Relaxed structures from a DFT study of these cases:
- the Ti-F pair (Ti on Al's site and interstitial F) in CuAl2 (I4/mcm); θ phase structure, 96-site supercell
- Ti on Al's site in CuAl2 (I4/mcm); θ phase structure, 96-site supercell
- interstitial F in CuAl2 (I4/mcm); θ phase structure, 96-site supercell

They can include metastable forms, forms that only their symmetry keeps from distorting, and reference structures, such as a clean host or a free molecule. Many lattices were held, and may come from another functional. Learned potentials proposed many of the starting structures, and made any amorphous part.

A supercell with Ti in place of Al and interstitial F (63 Al, 32 Cu, 1 F and 1 Ti atoms), relaxed in r2SCAN:
97
Lattice="0 -11.9845 0 11.9845 0 0 -5.9923 -5.9923 9.5887" pbc="T T T"
Al 3.927 -11.054 0
Al 9.936 -11.041 0
Al 0.959 -9.979 0
Al 6.931 -9.996 0
Al 11.072 -8.06 0
Al 4.985 -8.049 0
Al 7.598 -7.383 0
Al 2.075 -6.975 0
F 8.834 -6.146 0
Al 3.939 -5.045 0
Ti 10.177 -4.803 0
Al 0.937 -3.985 0
Al 6.921 -3.908 0
Al 10.996 -2.059 0
Al 5.002 -2.037 0
Al 2.03 -0.966 0
Al 8.006 -0.921 0
Cu -0.016 -12.021 1.198
Cu 5.967 -11.98 1.194
Cu 3 -9.013 1.194
Cu 9.011 -8.998 1.217
Cu 0.058 -6.04 1.23
Cu 5.982 -5.97 1.217
Cu 2.959 -3.012 1.198
Cu 8.941 -2.938 1.23
Al 3.948 -12.947 2.39
Al 9.918 -12.906 2.422
Al 2.034 -11.033 2.39
Al 8.029 -11.007 2.402
Al -0.948 -9.953 2.394
Al 5.048 -9.932 2.391
Al 0.971 -8.047 2.413
Al 3.973 -6.951 2.402
Al 2.075 -5.062 2.422
Al 5.028 -3.944 2.394
Al 0.961 -2.036 2.432
Al 6.934 -2.025 2.413
Al 6.939 -8.041 2.493
Al 9.992 -6.921 2.488
Al 8.06 -4.989 2.488
Al -0.948 -3.944 2.464
Cu 0.009 -11.968 3.595
Cu 6.003 -11.973 3.571
Cu 3.008 -8.978 3.571
Cu 9.014 -8.979 3.613
Cu 0.043 -5.992 3.635
Cu 6.002 -5.967 3.613
Cu 3.012 -2.987 3.595
Cu 8.988 -2.953 3.635
Al -0.941 -14.018 4.794
Al 5.066 -14.02 4.761
Al 2.063 -12.918 4.775
Al 8.05 -12.923 4.794
Al -2.028 -11.017 4.794
Al 3.972 -11.009 4.764
Al 0.96 -9.914 4.761
Al 6.955 -9.93 4.795
Al -0.926 -8.028 4.828
Al 5.051 -8.026 4.795
Al 2.058 -6.93 4.794
Al 8.055 -6.926 4.814
Al -2.02 -5.017 4.825
Al 3.964 -5.025 4.794
Al 0.963 -3.937 4.794
Al 6.953 -3.922 4.828
Cu -2.984 -14.97 6.018
Cu 3.022 -14.971 5.976
Cu 0.009 -11.959 5.976
Cu 6.035 -11.985 5.953
Cu -2.98 -8.979 5.993
Cu 2.996 -8.946 5.953
Cu 0.011 -5.981 6.018
Cu 6.001 -5.976 5.993
Al 0.947 -14.034 7.096
Al 4 -12.913 7.101
Al 2.067 -10.981 7.101
Al 5.044 -9.936 7.125
Al -0.944 -15.925 7.197
Al 5.044 -15.945 7.195
Al 6.964 -14.039 7.176
Al -2.019 -12.943 7.187
Al -3.918 -11.055 7.167
Al -0.964 -9.936 7.195
Al 0.942 -8.017 7.176
Al 6.953 -8.028 7.157
Al -2.045 -6.955 7.199
Al 3.926 -6.914 7.167
Al -3.958 -5.041 7.199
Al 2.037 -5.015 7.187
Cu -2.992 -15.006 8.394
Cu 3.018 -14.991 8.371
Cu -0.01 -11.962 8.371
Cu 6.051 -12.032 8.358
Cu -3.033 -9.004 8.391
Cu 2.948 -8.93 8.358
Cu -0.025 -5.988 8.394
Cu 5.976 -6.029 8.391

A supercell with Ti in place of Al and interstitial F (63 Al, 32 Cu, 1 F and 1 Ti atoms), relaxed in r2SCAN:
97
Lattice="0 -11.9845 0 11.9845 0 0 -5.9923 -5.9923 9.5887" pbc="T T T"
Al 3.975 -11.006 0
Al 9.949 -11.015 0
Al 0.958 -9.945 0
Al 6.943 -9.946 0
Al 5.035 -8.038 0
Al 11.045 -8.027 0
Al 7.799 -7.182 0
Al 2.065 -6.974 0
Ti 9.678 -5.302 0
Al 3.966 -5.031 0
Al 1.23 -4.267 0
Al 6.954 -3.936 0
F 11.96 -3.021 0
Al 5.036 -2.038 0
Al 10.713 -1.766 0
Al 2.083 -0.913 0
Al 8.006 -0.931 0
Cu 0.016 -11.996 1.214
Cu 5.991 -11.972 1.193
Cu 3.008 -8.989 1.193
Cu 8.997 -9.009 1.205
Cu 0.005 -6.012 1.221
Cu 5.972 -5.984 1.205
Cu 2.984 -2.98 1.214
Cu 8.969 -2.992 1.221
Al 3.96 -12.941 2.403
Al 2.04 -11.02 2.403
Al 8.04 -11.034 2.405
Al -0.937 -9.946 2.396
Al 5.031 -9.949 2.393
Al 6.905 -8.076 2.446
Al 0.968 -8.027 2.403
Al 3.946 -6.941 2.405
Al 9.953 -6.928 2.41
Al 8.053 -5.027 2.41
Al 5.035 -3.933 2.396
Al 6.954 -2.029 2.403
Al 9.941 -12.933 2.468
Al 2.048 -5.04 2.468
Al -1.027 -4.023 2.463
Al 0.956 -2.04 2.528
Cu 0.014 -11.966 3.624
Cu 6 -11.991 3.574
Cu 2.989 -8.98 3.574
Cu 9.006 -8.971 3.579
Cu 0.01 -6.013 3.633
Cu 6.01 -5.974 3.579
Cu 3.014 -2.982 3.624
Cu 8.968 -2.986 3.633
Al 3.96 -11.021 4.749
Al -0.958 -14.023 4.816
Al 5.055 -14.029 4.788
Al 2.066 -12.914 4.828
Al 8.052 -12.921 4.794
Al -2.025 -11.013 4.794
Al 0.952 -9.926 4.788
Al 6.95 -9.946 4.772
Al -0.937 -8.036 4.801
Al 5.035 -8.03 4.772
Al 2.06 -6.929 4.794
Al 8.059 -6.922 4.761
Al -2.033 -5.029 4.84
Al 3.968 -5.021 4.794
Al 0.958 -3.954 4.816
Al 6.944 -3.933 4.801
Cu -3.003 -14.973 6.015
Cu 3.014 -14.963 6.01
Cu 0.018 -11.967 6.01
Cu 6.002 -12.005 5.955
Cu -2.978 -8.974 5.965
Cu 2.975 -8.978 5.955
Cu 0.008 -5.999 6.015
Cu 6.007 -5.974 5.965
Al 0.913 -14.068 7.142
Al -3.945 -11.032 7.121
Al 4.965 -10.016 7.126
Al 6.948 -8.032 7.061
Al 3.948 -6.941 7.121
Al -0.961 -15.941 7.196
Al 5.055 -15.938 7.192
Al 6.96 -14.019 7.186
Al -2.046 -12.933 7.184
Al 3.961 -12.92 7.179
Al 2.061 -11.02 7.179
Al -0.957 -9.926 7.192
Al 0.961 -8.021 7.186
Al -2.032 -6.948 7.186
Al -3.952 -5.028 7.186
Al 2.048 -5.042 7.184
Cu -2.984 -14.982 8.396
Cu 3.005 -15.001 8.384
Cu -0.02 -11.976 8.384
Cu 5.997 -12.004 8.368
Cu -3.008 -8.972 8.375
Cu 2.977 -8.984 8.368
Cu -0.001 -5.98 8.396
Cu 6.008 -6.004 8.375

A supercell with Ti in place of Al and interstitial F (63 Al, 32 Cu, 1 F and 1 Ti atoms), relaxed in r2SCAN:
97
Lattice="0 -11.9845 0 11.9845 0 0 -5.9923 -5.9923 9.5887" pbc="T T T"
Al 3.927 -11.054 0.009
Al 0.94 -9.957 0
Al 6.944 -9.949 0.007
Al 5.031 -8.037 0.007
Al 7.915 -7.066 0.015
Al 5.023 -2.056 0
Cu -0.029 -12.003 1.182
Cu 5.97 -11.98 1.194
Cu 3 -9.01 1.194
Cu 8.989 -9.008 1.207
Cu 0.065 -6.02 1.197
Cu 5.973 -5.992 1.207
Cu 2.978 -3.025 1.182
Cu 8.961 -2.931 1.197
Al 3.978 -12.937 2.404
Al 9.893 -12.877 2.42
Al 2.044 -11.003 2.404
Al 8.006 -11.004 2.401
Al -0.948 -9.942 2.394
Al 5.039 -9.942 2.388
Al 6.913 -8.067 2.417
Al 0.974 -8.03 2.407
Al 3.977 -6.975 2.401
Al 9.966 -6.944 2.371
Al 2.104 -5.088 2.42
Al 8.037 -5.014 2.371
Al -1.238 -4.234 2.35
Al 5.038 -3.944 2.394
F 0.019 -2.977 2.4
Al 6.951 -2.022 2.407
Al 1.271 -1.725 2.42
Cu -0.003 -11.974 3.625
Cu 5.998 -11.981 3.582
Cu 3 -8.983 3.582
Cu 9.002 -8.954 3.582
Cu 0.032 -5.978 3.624
Cu 6.027 -5.979 3.582
Cu 3.006 -3 3.625
Cu 9.003 -2.964 3.624
Al 5.057 -14.029 4.793
Al 8.05 -12.925 4.799
Al -2.027 -11.009 4.797
Al 3.972 -11.009 4.776
Al 0.951 -9.923 4.793
Al 6.949 -9.939 4.783
Al -0.933 -8.019 4.795
Al 5.042 -8.031 4.783
Al 2.056 -6.93 4.799
Al 8.057 -6.924 4.783
Al -2 -4.996 4.841
Al 3.971 -5.023 4.797
Al 6.962 -3.929 4.795
Al -0.969 -13.992 4.916
Al 2.059 -12.922 4.877
Al 0.989 -3.965 4.916
Cu -3.007 -14.973 6.028
Cu 3.031 -14.962 6.032
Cu 6.007 -11.993 5.963
Cu 0.019 -11.949 6.032
Cu -2.993 -8.976 5.966
Cu 2.987 -8.974 5.963
Cu 0.007 -6.003 6.028
Cu 6.005 -5.989 5.966
Al -3.93 -11.053 7.137
Al 6.913 -8.067 7.138
Al 3.928 -6.927 7.137
Al -0.96 -15.941 7.228
Al 5.043 -15.943 7.195
Al 0.925 -14.056 7.209
Al 6.96 -14.042 7.177
Al -2.051 -12.935 7.226
Al 3.966 -12.91 7.2
Al 2.071 -11.014 7.2
Al 4.995 -9.986 7.195
Al -0.963 -9.937 7.195
Al 0.939 -8.021 7.177
Al -2.05 -6.953 7.184
Al -3.956 -5.046 7.184
Al 2.045 -5.047 7.226
Cu -3 -15.007 8.407
Cu 3.001 -14.996 8.403
Cu -0.015 -11.98 8.403
Cu 6.037 -12.047 8.351
Cu -3.009 -9.01 8.364
Cu 2.934 -8.944 8.351
Cu -0.027 -5.996 8.407
Cu 5.971 -6.005 8.364
Al -5.069 -10.018 9.472
Al 4.963 -8.065 9.472
Al -3.97 -6.966 9.519
Al 3.945 -17.027 9.586
Al 5.046 -14.015 9.587
Al -3.923 -12.964 9.583
Ti 3.831 -11.15 9.551
Al -2.046 -11.036 9.586
Al 0.966 -9.935 9.587
Al 2.017 -6.919 9.583
